Relaxed surfaces of HfP2S6 (Fdd2)

Miller indices refer to the conventional cell with roughly a = 11.4 Å, b = 7.7 Å, c = 21.5 Å. A slab's termination, or an adsorbate's site, needn't be the most stable one. Unless it was free, the lattice is the bulk crystal's, which may come from another functional.

A (110) slab (8 Hf, 16 P and 48 S atoms), relaxed in r2SCAN+rVV10 with the first 22 atoms held:
72
Lattice="6.8186 0 0 0 21.5696 0 0 0 28.512" pbc="T T F"
P 5.214 7.299 12.359
Hf 2.868 5.378 12.684
Hf 6.277 10.771 12.684
P 0.522 7.299 13.008
P 2.756 1.907 13.789
S 4.104 11.066 13.981
S 0.75 1.732 14.143
S 4.113 7.124 14.073
S 0.706 9.04 14.072
S 4.162 14.433 14.142
S 0.832 5.673 14.187
S 0.178 16.458 14.325
S 3.667 3.648 14.37
S 0.259 12.517 14.369
S 3.715 17.909 14.439
S 0.304 19.825 14.44
S 3.724 0.281 14.531
P 5.072 12.691 14.723
P 0.488 18.084 15.504
Hf 4.96 16.163 15.828
Hf 1.551 21.556 15.828
P 2.614 18.084 16.153
P 5.156 1.291 6.928
S 3.248 1.283 7.57
S 2.604 16.3 8.123
S 6.263 0.228 8.227
S 2.792 19.675 8.224
S 6.222 17.638 8.256
S 0.402 13.624 8.69
P 2.946 17.922 9.276
Hf 4.068 21.403 9.559
Hf 0.672 15.909 9.735
P 5.069 17.874 9.892
P 0.392 12.948 10.631
S 1.946 0.26 10.877
S 5.233 19.644 10.918
S 4.881 1.729 11.043
S 2.005 3.623 11.024
S 1.884 17.806 10.987
S 1.403 11.227 11.088
S 5.364 16.309 11.113
S 4.889 5.686 11.182
S 5.285 12.55 11.168
S 1.617 7.131 11.314
S 5.018 9.024 11.32
P 2.919 1.896 11.566
S 1.27 14.478 11.686
S 6.558 3.693 16.826
P 4.909 12.681 16.946
S 6.211 17.916 17.198
S 2.81 19.809 17.192
S 2.543 1.765 17.344
S 2.939 16.471 17.33
S 6.425 0.442 17.424
S 2.464 5.524 17.399
S 5.944 7.022 17.525
S 2.947 12.514 17.469
S 5.823 14.408 17.488
S 2.595 8.86 17.594
S 5.882 11.045 17.635
P 0.617 2.163 17.881
P 2.759 7.089 18.62
Hf 0.338 5.125 18.777
Hf 3.76 10.618 18.953
P 4.882 7.137 19.236
S 0.608 2.84 19.822
S 1.607 6.853 20.256
S 5.036 8.891 20.288
S 1.565 11.013 20.285
S 5.224 5.515 20.389
S 4.58 12.068 20.942
P 2.672 12.076 21.584

A (010) slab (6 Hf, 12 P and 36 S atoms), relaxed in r2SCAN+rVV10:
54
Lattice="11.3537 0 0 -5.6768 10.7848 0 0 0 28.1364" pbc="T T F"
S 0.118 0.723 7.023
P 2.067 1.071 7.382
S 5.342 8.337 8.448
S 8.805 0.302 9.324
S 2.458 0.464 9.258
S 8.672 3.698 9.334
S -2.997 7.394 9.425
Hf 5.62 10.644 9.466
P 6.436 7.697 10.058
P 9.218 2.012 10.325
S -0.2 1.947 10.933
S -0.373 5.773 11.03
S 5.918 5.944 10.968
Hf 8.433 5.529 11.119
S 5.998 1.77 11.269
S -0.25 9.099 11.322
S 6.241 9.225 11.418
P 7.841 2.026 12.081
P -0.72 7.343 12.25
S 3.197 0.352 12.998
S 8.16 3.812 12.989
Hf 5.727 0.057 13.136
S -2.566 7.153 13.07
S 2.564 7.167 13.14
S 3.138 3.679 13.206
S 8.25 0.464 13.293
P 0.714 7.335 13.95
P 3.552 1.942 14.186
S 5.411 5.856 14.843
S 0.3 9.071 14.931
S 5.402 1.774 14.997
Hf 2.889 5.45 15
S 0.272 1.761 15.066
S 0.358 5.744 15.139
S 5.321 9.204 15.148
P 2.119 1.951 15.887
P 5.002 7.419 16.055
S 9.079 3.832 16.718
S 2.588 3.707 16.815
S 3.16 7.162 16.868
Hf 11.272 0.136 17.018
S 2.465 0.381 17.106
S 8.756 0.552 17.168
S -3.039 7.34 17.203
P 6.379 7.405 17.812
P 9.275 2.305 18.079
S -0.158 2.001 18.711
Hf 8.458 5.252 18.67
S 5.966 5.694 18.812
S 5.834 9.091 18.802
S -0.381 5.856 18.878
S 8.18 2.944 19.688
P -0.771 6.463 20.754
S -2.72 6.116 21.113

A (110) slab (12 Hf, 24 P and 72 S atoms), relaxed in r2SCAN+rVV10 with the first 36 atoms held:
108
Lattice="6.8186 0 0 0 21.5696 0 0 0 34.8014" pbc="T T F"
S 0.178 16.458 14.325
S 3.667 3.648 14.37
S 0.259 12.517 14.369
S 3.715 17.909 14.439
S 0.304 19.825 14.44
S 3.724 0.281 14.531
P 5.072 12.691 14.723
P 0.488 18.084 15.504
Hf 4.96 16.163 15.828
Hf 1.551 21.556 15.828
P 2.614 18.084 16.153
P 4.849 12.691 16.934
S 6.196 0.281 17.126
S 6.205 17.909 17.218
S 2.798 19.825 17.217
S 6.254 3.648 17.286
S 2.843 12.517 17.288
S 2.924 16.458 17.332
S 2.352 1.732 17.513
S 2.27 5.673 17.469
S 5.759 14.433 17.515
S 5.808 7.124 17.584
S 2.396 9.04 17.585
S 5.817 11.066 17.676
P 0.346 1.907 17.867
P 2.58 7.299 18.649
Hf 0.234 5.378 18.973
Hf 3.643 10.771 18.973
P 4.706 7.299 19.297
P 0.123 1.907 20.079
S 1.47 11.066 20.27
S 4.935 1.732 20.433
S 1.479 7.124 20.362
S 4.891 9.04 20.361
S 1.528 14.433 20.431
S 5.017 5.673 20.477
P 5.169 1.391 6.902
S 3.262 1.376 7.549
S 2.633 16.384 8.105
S 6.283 0.321 8.188
S 6.242 17.73 8.23
S 2.826 19.756 8.186
S 0.37 13.75 8.633
P 2.974 18.01 9.251
Hf 4.094 21.484 9.525
Hf 0.693 16.011 9.711
P 5.095 17.967 9.872
P 0.378 13.056 10.566
S 1.972 0.299 10.856
S 5.266 19.739 10.891
S 4.897 1.798 11.026
S 1.368 11.316 10.976
S 1.908 17.906 10.961
S 1.998 3.657 11.059
S 5.264 12.689 11.127
S 5.391 16.408 11.098
S 4.862 5.727 11.188
S 1.597 7.094 11.27
S 4.99 9.071 11.285
P 2.935 1.934 11.561
S 1.286 14.551 11.64
P 5.2 7.353 12.341
Hf 6.248 10.88 12.575
Hf 2.854 5.418 12.722
P 0.513 7.368 12.959
P 2.786 1.906 13.784
S 0.763 9.145 13.903
S 4.104 11.095 13.963
S 0.793 1.739 14.129
S 4.117 7.176 14.053
S 0.823 5.799 14.198
S 4.156 14.426 14.181
S 1.039 3.641 20.62
S 4.372 16.583 20.603
S 4.401 12.524 20.673
S 1.077 17.961 20.749
S 1.091 0.31 20.838
S 4.431 19.93 20.899
P 2.408 12.691 21.017
P 4.681 18.153 21.842
Hf 2.34 16.203 22.08
Hf 5.765 0.095 22.226
P 6.813 18.138 22.46
S 3.909 3.766 23.161
P 2.259 12.719 23.24
S 3.597 17.879 23.532
S 0.204 19.856 23.516
S 0.332 16.511 23.614
S 6.749 1.905 23.674
S 6.622 5.623 23.703
S 3.197 14.441 23.743
S 3.827 0.531 23.826
S 3.286 7.121 23.84
S 0.297 12.583 23.775
S 6.747 8.954 23.91
S 3.223 11.084 23.946
P 4.817 2.271 24.236
P 0.099 7.182 24.93
Hf 4.501 5.227 25.09
Hf 1.101 10.699 25.277
P 2.221 7.225 25.551
S 4.825 2.965 26.168
S 5.771 6.945 26.571
S 2.369 8.971 26.615
S 5.73 11.106 26.613
S 2.561 5.599 26.696
S 1.932 12.161 27.252
P 0.026 12.176 27.899
